Relaxed structures: Fm-3m Na2S(111) on P-421m BaS3(101)

6 cells of Na2S(111) on 2 of BaS3(101), with [1-21] along [10-1]; the film is strained by +1.3% and +0.0% in the plane and −0.3% along its normal. The learned potential PET-MAD placed the film on the substrate, for up to three pairs of terminations. DFT then relaxed up to 6 Å on each side of the interface, with the rest of the substrate held and the rest of the film rigid, and the same atoms of each slab alone.

The interface (24 Ba, 60 Na and 102 S atoms), relaxed in r2SCAN+rVV10:
186
Lattice="0 8.0323 0 -13.7377 0 0 0 0 53.76" pbc="T T F"
S -9.108 2.552 7.304
S -2.24 2.552 7.304
Ba -10.295 7.825 8.137
Ba -3.426 7.825 8.137
S -11.452 4.747 8.571
S -4.583 4.747 8.571
S -13.682 7.42 8.603
S -6.813 7.42 8.603
S -10.237 3.094 8.949
S -3.368 3.094 8.949
S -8.08 5.816 8.881
S -1.211 5.816 8.881
Ba -6.928 2.901 9.63
Ba -0.059 2.901 9.63
S -12.546 7.954 10.264
S -5.677 7.954 10.264
S -9.065 0.553 10.956
S -2.197 0.553 10.956
Ba -10.315 5.653 11.482
Ba -3.446 5.653 11.482
S -11.548 2.691 12.19
S -4.679 2.691 12.19
S -6.878 5.264 12.217
S -0.009 5.264 12.217
S -10.327 1.046 12.532
S -3.458 1.046 12.532
S -8.1 3.614 12.541
S -1.231 3.614 12.541
Ba -6.869 0.601 13.261
Ba 0 0.601 13.261
S -12.507 5.719 13.817
S -5.638 5.719 13.817
S -9.072 6.453 14.484
S -2.204 6.453 14.484
Ba -10.303 3.538 15.041
Ba -3.434 3.538 15.041
S -11.534 0.525 15.76
S -4.665 0.525 15.76
S -6.869 3.091 15.78
S 0 3.091 15.78
S -8.1 1.456 16.102
S -1.231 1.456 16.102
S -10.303 6.923 16.083
S -3.434 6.923 16.083
Ba -6.869 6.475 16.821
Ba 0 6.475 16.821
S -12.507 3.561 17.378
S -5.638 3.561 17.378
S -9.072 4.294 18.045
S -2.204 4.294 18.045
Ba -10.303 1.38 18.602
Ba -3.434 1.38 18.602
S -6.869 0.932 19.34
S 0 0.932 19.34
S -11.534 6.399 19.321
S -4.665 6.399 19.321
S -10.303 4.765 19.643
S -3.434 4.765 19.643
S -8.1 7.33 19.662
S -1.231 7.33 19.662
Ba -6.869 4.317 20.382
Ba 0 4.317 20.382
S -12.507 1.403 20.938
S -5.638 1.403 20.938
S -9.072 2.136 21.606
S -2.204 2.136 21.606
Ba -10.303 7.254 22.162
Ba -3.434 7.254 22.162
S -11.534 4.243 22.882
S -4.689 4.239 22.879
S -6.87 6.829 22.918
S -0.015 6.806 22.861
S -10.309 2.598 23.206
S -3.45 2.599 23.2
S -8.103 5.178 23.223
S -1.25 5.163 23.173
Ba -13.725 2.168 23.933
Ba -6.883 2.169 23.987
S -12.487 7.275 24.448
S -5.641 7.309 24.523
S -9.096 7.958 25.242
S -2.232 7.989 25.153
Ba -10.327 4.99 25.705
Ba -3.457 5.003 25.677
S -0.033 4.759 26.219
S -6.811 4.801 26.413
S -11.529 2.083 26.565
S -4.607 2.055 26.628
S -1.196 3.104 26.732
S -3.333 0.419 26.852
S -10.241 0.496 26.886
S -8.027 3.155 26.897
Ba -13.703 0.026 27.332
Ba -6.91 0.172 27.591
S -12.592 5.157 27.897
S -5.564 5.408 27.951
Na -4.556 2.944 29.473
Na -13.644 3.096 29.527
Na -9.091 2.861 29.619
Na -11.225 6.695 29.838
Na -2.397 6.697 29.884
Na -6.744 6.412 30.325
S -8.936 0.001 30.508
S -13.681 0.129 30.468
S -4.613 0.057 30.567
S -2.232 4.125 30.72
S -11.32 4.1 30.826
S -6.839 3.887 30.965
Na -11.352 1.452 31.523
Na -2.277 1.486 31.482
Na -13.649 5.427 31.587
Na -6.778 1.358 31.674
Na -4.498 5.207 31.742
Na -9.088 5.269 31.76
Na -4.491 0.016 33.445
Na -13.677 0.061 33.413
Na -9.078 0.022 33.453
Na -2.176 4.042 33.506
Na -11.392 4.039 33.556
Na -6.802 3.988 33.648
S -11.372 1.346 34.388
S -2.212 1.362 34.385
S -13.663 5.415 34.428
S -6.792 1.316 34.473
S -9.087 5.396 34.492
S -4.493 5.383 34.473
Na -13.661 2.703 35.368
Na -9.082 2.703 35.368
Na -4.502 2.703 35.368
Na -11.371 6.719 35.368
Na -6.792 6.719 35.368
Na -2.213 6.719 35.368
Na -11.371 1.362 37.235
Na -6.792 1.362 37.235
Na -2.213 1.362 37.235
Na -13.661 5.378 37.235
Na -9.082 5.378 37.235
Na -4.502 5.378 37.235
S -13.661 2.702 38.165
S -9.082 2.702 38.165
S -4.502 2.702 38.165
S -11.371 6.718 38.165
S -6.792 6.718 38.165
S -2.213 6.718 38.165
Na -13.661 0.026 39.096
Na -9.082 0.026 39.096
Na -4.502 0.026 39.096
Na -11.371 4.042 39.096
Na -6.792 4.042 39.096
Na -2.213 4.042 39.096
Na -13.661 2.701 40.963
Na -9.082 2.701 40.963
Na -4.502 2.701 40.963
Na -11.371 6.717 40.963
Na -6.792 6.717 40.963
Na -2.213 6.717 40.963
S -13.661 0.025 41.893
S -9.082 0.025 41.893
S -4.502 0.025 41.893
S -11.371 4.041 41.893
S -6.792 4.041 41.893
S -2.213 4.041 41.893
Na -11.377 1.37 42.818
Na -6.798 1.37 42.818
Na -2.219 1.37 42.818
Na -13.667 5.386 42.818
Na -9.088 5.386 42.818
Na -4.508 5.386 42.818
Na -13.649 0.016 44.67
Na -9.07 0.016 44.67
Na -4.491 0.016 44.67
Na -11.36 4.032 44.67
Na -6.781 4.032 44.67
Na -2.201 4.032 44.67
S -11.363 1.361 45.642
S -6.784 1.361 45.642
S -2.205 1.361 45.642
S -13.653 5.378 45.642
S -9.074 5.378 45.642
S -4.494 5.378 45.642
Na -13.655 2.702 46.483
Na -9.076 2.702 46.483
Na -4.497 2.702 46.483
Na -11.366 6.718 46.483
Na -6.787 6.718 46.483
Na -2.207 6.718 46.483

The strained slab of Fm-3m Na2S(111) alone (60 Na and 30 S atoms), relaxed in r2SCAN+rVV10:
90
Lattice="0 8.0323 0 -13.7377 0 0 0 0 30.24" pbc="T T F"
Na -13.654 2.704 6.82
Na -9.075 2.703 6.818
Na -4.495 2.704 6.821
Na -11.365 6.718 6.819
Na -6.784 6.718 6.818
Na -2.205 6.718 6.819
S -13.652 0.029 7.654
S -9.073 0.029 7.652
S -4.494 0.03 7.652
S -11.362 4.044 7.655
S -6.784 4.044 7.653
S -2.206 4.045 7.655
Na -11.363 1.369 8.617
Na -6.787 1.374 8.614
Na -2.207 1.37 8.618
Na -13.655 5.385 8.617
Na -9.077 5.387 8.611
Na -4.5 5.389 8.611
Na -13.659 0.021 10.467
Na -9.08 0.02 10.467
Na -4.501 0.021 10.466
Na -11.369 4.037 10.464
Na -6.79 4.038 10.465
Na -2.214 4.038 10.464
S -11.368 1.365 11.393
S -6.79 1.365 11.392
S -2.211 1.365 11.393
S -13.659 5.381 11.393
S -9.079 5.381 11.392
S -4.501 5.382 11.392
Na -13.66 2.709 12.307
Na -9.081 2.709 12.307
Na -4.501 2.709 12.307
Na -11.37 6.725 12.307
Na -6.791 6.725 12.307
Na -2.212 6.725 12.307
Na -11.37 1.368 14.174
Na -6.791 1.368 14.174
Na -2.212 1.368 14.174
Na -13.66 5.384 14.174
Na -9.081 5.384 14.174
Na -4.501 5.384 14.174
S -13.66 2.708 15.104
S -9.081 2.708 15.104
S -4.501 2.708 15.104
S -11.37 6.724 15.104
S -6.791 6.724 15.104
S -2.212 6.724 15.104
Na -13.66 0.031 16.035
Na -9.081 0.031 16.035
Na -4.501 0.031 16.035
Na -11.37 4.048 16.035
Na -6.791 4.048 16.035
Na -2.212 4.048 16.035
Na -13.66 2.706 17.902
Na -9.081 2.706 17.902
Na -4.501 2.706 17.902
Na -11.37 6.723 17.902
Na -6.791 6.723 17.902
Na -2.212 6.723 17.902
S -13.66 0.03 18.832
S -9.081 0.03 18.832
S -4.501 0.03 18.832
S -11.37 4.046 18.832
S -6.791 4.046 18.832
S -2.212 4.046 18.832
Na -11.376 1.376 19.757
Na -6.797 1.376 19.757
Na -2.218 1.376 19.757
Na -13.666 5.392 19.757
Na -9.087 5.392 19.757
Na -4.507 5.392 19.757
Na -13.649 0.021 21.609
Na -9.069 0.021 21.609
Na -4.49 0.021 21.609
Na -11.359 4.037 21.609
Na -6.78 4.037 21.609
Na -2.2 4.037 21.609
S -11.362 1.367 22.581
S -6.783 1.367 22.581
S -2.204 1.367 22.581
S -13.652 5.383 22.581
S -9.073 5.383 22.581
S -4.494 5.383 22.581
Na -13.654 2.708 23.422
Na -9.075 2.708 23.422
Na -4.496 2.708 23.422
Na -11.365 6.724 23.422
Na -6.786 6.724 23.422
Na -2.206 6.724 23.422
